Relaxed structures: Fm-3m CoSi2(110) on P4/nmm PrOBr(001)

5 cells of CoSi2(110) on 6 of PrOBr(001), with [1-11] along [120]; the film is strained by +3.7% and −2.2% in the plane and −0.8% along its normal. The learned potential PET-MAD placed the film on the substrate, for up to three pairs of terminations. DFT then relaxed up to 6 Å on each side of the interface, with the rest of the substrate held and the rest of the film rigid, and the same atoms of each slab alone.

The interface (36 Br, 35 Co, 36 O, 36 Pr and 70 Si atoms), relaxed in r2SCAN+rVV10:
213
Lattice="4.1023 8.2046 0 -8.2046 8.2046 0 0 0 48" pbc="T T F"
Br -2.051 4.104 6.809
Br 2.051 4.104 6.809
Br -6.153 8.207 6.809
Br -2.051 8.207 6.809
Br 2.051 8.207 6.809
Br -2.051 12.309 6.809
Pr 0.004 2.05 8.412
Pr -4.098 6.153 8.412
Pr 0.004 6.153 8.412
Pr -4.098 10.255 8.412
Pr 0.004 10.255 8.412
Pr -4.098 14.357 8.412
O -2.046 2.052 9.626
O -4.095 4.104 9.628
O 0.007 4.104 9.628
O -6.149 6.154 9.626
O -2.046 6.154 9.626
O 2.056 6.154 9.626
O -8.198 8.206 9.628
O -4.095 8.206 9.628
O 0.007 8.206 9.628
O -6.148 10.256 9.626
O -2.046 10.256 9.626
O -4.095 12.309 9.628
Pr -2.051 4.105 10.845
Pr 2.051 4.105 10.845
Pr -6.154 8.207 10.845
Pr -2.051 8.207 10.845
Pr 2.051 8.207 10.845
Pr -2.051 12.309 10.845
Br 0 2.051 12.354
Br -4.102 6.153 12.354
Br 0 6.153 12.354
Br -4.102 10.256 12.354
Br 0 10.256 12.354
Br -4.102 14.358 12.354
Br -2.051 4.102 14.367
Br 2.051 4.102 14.367
Br -6.153 8.205 14.367
Br -2.051 8.205 14.367
Br 2.051 8.205 14.367
Br -2.051 12.307 14.367
Pr 0 2.051 15.858
Pr -4.102 6.153 15.858
Pr 0 6.153 15.858
Pr -4.102 10.256 15.858
Pr 0 10.256 15.858
Pr -4.102 14.358 15.858
O 0 0 17.044
O -2.051 2.051 17.044
O -4.102 4.102 17.044
O 0 4.102 17.044
O -6.153 6.153 17.044
O -2.051 6.153 17.044
O 2.051 6.153 17.044
O -4.102 8.205 17.044
O 0 8.205 17.044
O -6.153 10.256 17.044
O -2.051 10.256 17.044
O -4.102 12.307 17.044
Pr -2.051 4.102 18.23
Pr 2.051 4.102 18.23
Pr -6.153 8.205 18.23
Pr -2.051 8.205 18.23
Pr 2.051 8.205 18.23
Pr -2.051 12.307 18.23
Br 0 2.051 19.721
Br -4.102 6.153 19.721
Br 0 6.153 19.721
Br -4.102 10.256 19.721
Br 0 10.256 19.721
Br -4.102 14.358 19.721
Br -2.051 4.102 21.734
Br 2.051 4.102 21.734
Br -6.153 8.205 21.734
Br -2.051 8.205 21.734
Br 2.051 8.205 21.734
Br -2.051 12.307 21.734
Pr 0.004 2.055 23.23
Pr -4.098 6.158 23.226
Pr 0.001 6.151 23.238
Pr -4.099 10.26 23.23
Pr 0.014 10.257 23.232
Pr -4.1 14.369 23.232
O 0.002 0.017 24.434
O -2.033 2.053 24.445
O -4.092 4.104 24.408
O 0.003 4.097 24.431
O -6.153 6.162 24.406
O -2.051 6.155 24.428
O 2.053 6.161 24.418
O -4.096 8.208 24.417
O 0.007 8.205 24.42
O -6.152 10.261 24.42
O -2.04 10.257 24.402
O -4.099 12.316 24.408
Pr -2.052 4.109 25.615
Pr -6.144 8.209 25.605
Pr -2.045 8.217 25.602
Pr 2.052 8.201 25.613
Pr -6.143 12.309 25.605
Pr -2.044 12.311 25.589
Br -4.052 10.279 27.136
Br -4.168 6.125 27.152
Br -0.01 6.13 27.16
Br 0.018 10.26 27.159
Br -4.115 14.404 27.159
Br 0.136 2.094 27.313
Co 0.485 2.214 30.291
Si -2.86 4.878 30.431
Co -5.06 5.601 30.406
Co -2.145 7.074 30.446
Si -4.325 7.784 30.449
Co 1.287 8.772 30.422
Co -4.388 12.081 30.408
Si -1.808 2.669 30.456
Si 1.573 4.231 30.486
Si 0.171 6.814 30.52
Si 3.517 8.416 30.504
Si -0.985 9.071 30.512
Si -5.433 9.998 30.462
Si -2.121 11.771 30.487
Si -3.259 14.048 30.51
Si -0.108 3.39 32.222
Co 0.887 5.488 32.228
Si -7.11 9.261 32.229
Co -1.55 10.441 32.249
Co -3.987 15.357 32.225
Si -1.403 5.907 32.288
Si -5.796 6.746 32.278
Si 1.923 7.555 32.267
Si -2.616 8.371 32.297
Si 0.722 9.987 32.273
Si -3.823 10.88 32.269
Si -0.485 12.51 32.27
Si -5.028 13.295 32.254
Co -2.349 3.828 32.389
Co -4.863 8.838 32.383
Co 0.499 2.224 34.128
Si 1.516 4.293 34.127
Co -5.239 5.509 34.131
Si 0.298 6.698 34.125
Co -1.961 7.155 34.139
Si 3.588 8.36 34.126
Co 1.311 8.753 34.139
Si -0.943 9.219 34.127
Si -2.156 11.652 34.129
Co -4.412 12.108 34.136
Si -3.399 14.161 34.127
Si -1.754 2.599 34.179
Si -2.979 5.093 34.169
Si -4.223 7.569 34.168
Si -5.452 10.063 34.181
Si -0.107 3.444 36.006
Co -2.369 3.869 36.006
Co 0.913 5.51 36.006
Si -1.351 5.934 36.005
Si -5.851 6.726 36.006
Si 1.931 7.575 36.005
Si -2.569 8.367 36.006
Co -4.83 8.792 36.006
Si -7.094 9.216 36.005
Si 0.713 10.008 36.006
Co -1.549 10.433 36.006
Si -3.812 10.857 36.005
Si -0.53 12.498 36.005
Si -5.03 13.29 36.006
Co -4.01 15.355 36.006
Si -1.765 2.656 37.849
Si 1.517 4.297 37.849
Si -2.978 5.081 37.848
Si 0.304 6.722 37.848
Si -4.226 7.579 37.849
Si 3.586 8.363 37.848
Si -0.945 9.22 37.849
Si -5.439 10.004 37.848
Si -2.158 11.645 37.848
Si -3.406 14.143 37.849
Co 0.498 2.227 37.869
Co -5.245 5.508 37.869
Co -1.963 7.149 37.869
Co 1.319 8.79 37.869
Co -4.424 12.072 37.869
Si -0.105 3.439 39.719
Co -2.372 3.868 39.732
Co 0.91 5.509 39.732
Si -1.356 5.943 39.718
Si -5.848 6.72 39.719
Si 1.925 7.583 39.718
Si -2.566 8.361 39.719
Co -4.833 8.791 39.732
Si -7.1 9.224 39.718
Si 0.716 10.002 39.719
Co -1.552 10.432 39.732
Si -3.818 10.865 39.718
Si -0.536 12.506 39.718
Si -5.028 13.284 39.719
Co -4.013 15.355 39.732
Co 0.498 2.227 41.549
Si -1.725 2.575 41.481
Si 1.557 4.216 41.481
Si -3.02 5.162 41.485
Co -5.245 5.509 41.549
Si 0.261 6.803 41.485
Co -1.963 7.149 41.549
Si -4.186 7.498 41.481
Si 3.543 8.444 41.485
Co 1.318 8.79 41.549
Si -0.905 9.139 41.481
Si -5.482 10.085 41.485
Si -2.2 11.725 41.485
Co -4.425 12.072 41.549
Si -3.366 14.062 41.481

The strained slab of Fm-3m CoSi2(110) alone (35 Co and 70 Si atoms), relaxed in r2SCAN+rVV10:
105
Lattice="4.1023 8.2046 0 -8.2046 8.2046 0 0 0 25.6" pbc="T T F"
Co 0.549 2.262 7.191
Co -5.206 5.548 7.186
Co -1.926 7.206 7.189
Co 1.344 8.835 7.19
Co -4.381 12.096 7.189
Si -1.703 2.653 7.299
Si 1.579 4.291 7.304
Si -2.959 5.176 7.307
Si 0.317 6.805 7.304
Si -4.197 7.618 7.278
Si 3.596 8.446 7.3
Si -0.918 9.278 7.28
Si -5.394 10.027 7.281
Si -2.111 11.679 7.276
Si -3.349 14.124 7.308
Si -0.062 3.471 9.067
Co -2.333 3.909 9.069
Co 0.948 5.548 9.07
Si -1.321 5.988 9.068
Si -5.801 6.758 9.066
Si 1.956 7.626 9.067
Si -2.527 8.399 9.07
Co -4.793 8.826 9.114
Si -7.054 9.266 9.069
Si 0.744 10.036 9.069
Co -1.516 10.475 9.118
Si -3.781 10.903 9.07
Si -0.508 12.544 9.067
Si -4.988 13.313 9.068
Co -3.977 15.393 9.067
Co 0.535 2.269 10.939
Si -1.729 2.69 10.943
Si 1.551 4.335 10.947
Si -2.942 5.121 10.945
Co -5.206 5.549 10.939
Si 0.344 6.761 10.948
Co -1.92 7.182 10.941
Si 3.625 8.406 10.943
Co 1.361 8.827 10.939
Co -4.39 12.12 10.941
Si -3.368 14.181 10.944
Si -4.181 7.605 10.955
Si -0.903 9.244 10.954
Si -5.406 10.057 10.954
Si -2.128 11.698 10.956
Si -0.072 3.483 12.808
Co -2.333 3.908 12.808
Co 0.948 5.549 12.808
Si -1.315 5.973 12.808
Si -5.815 6.765 12.808
Si 1.966 7.614 12.808
Si -2.533 8.405 12.808
Co -4.795 8.83 12.808
Si -7.059 9.255 12.808
Si 0.749 10.046 12.808
Co -1.513 10.471 12.808
Si -3.777 10.896 12.808
Si -0.495 12.537 12.808
Si -4.995 13.328 12.808
Co -3.974 15.394 12.808
Co 0.534 2.265 14.671
Si -1.73 2.695 14.651
Si 1.552 4.336 14.651
Si -2.943 5.12 14.651
Co -5.209 5.547 14.671
Si 0.339 6.761 14.651
Co -1.927 7.188 14.671
Si -4.191 7.618 14.651
Si 3.621 8.401 14.651
Co 1.355 8.829 14.671
Si -0.909 9.259 14.651
Si -5.404 10.042 14.651
Si -2.122 11.683 14.651
Co -4.389 12.111 14.671
Si -3.37 14.181 14.651
Si -0.069 3.477 16.522
Co -2.336 3.907 16.534
Co 0.945 5.548 16.534
Si -1.321 5.981 16.521
Si -5.812 6.759 16.522
Si 1.961 7.622 16.521
Si -2.531 8.4 16.522
Co -4.798 8.83 16.534
Si -7.064 9.263 16.521
Si 0.751 10.041 16.522
Co -1.516 10.471 16.534
Si -3.782 10.904 16.521
Si -0.5 12.545 16.521
Si -4.992 13.323 16.522
Co -3.977 15.393 16.534
Si -1.69 2.614 18.284
Si 1.592 4.255 18.284
Si -2.985 5.2 18.287
Si 0.297 6.841 18.287
Si -4.151 7.537 18.284
Si 3.579 8.482 18.287
Si -0.869 9.178 18.284
Si -5.446 10.123 18.287
Si -2.164 11.764 18.287
Si -3.33 14.101 18.284
Co 0.534 2.265 18.352
Co -5.21 5.547 18.352
Co -1.928 7.188 18.352
Co 1.354 8.829 18.352
Co -4.389 12.111 18.352
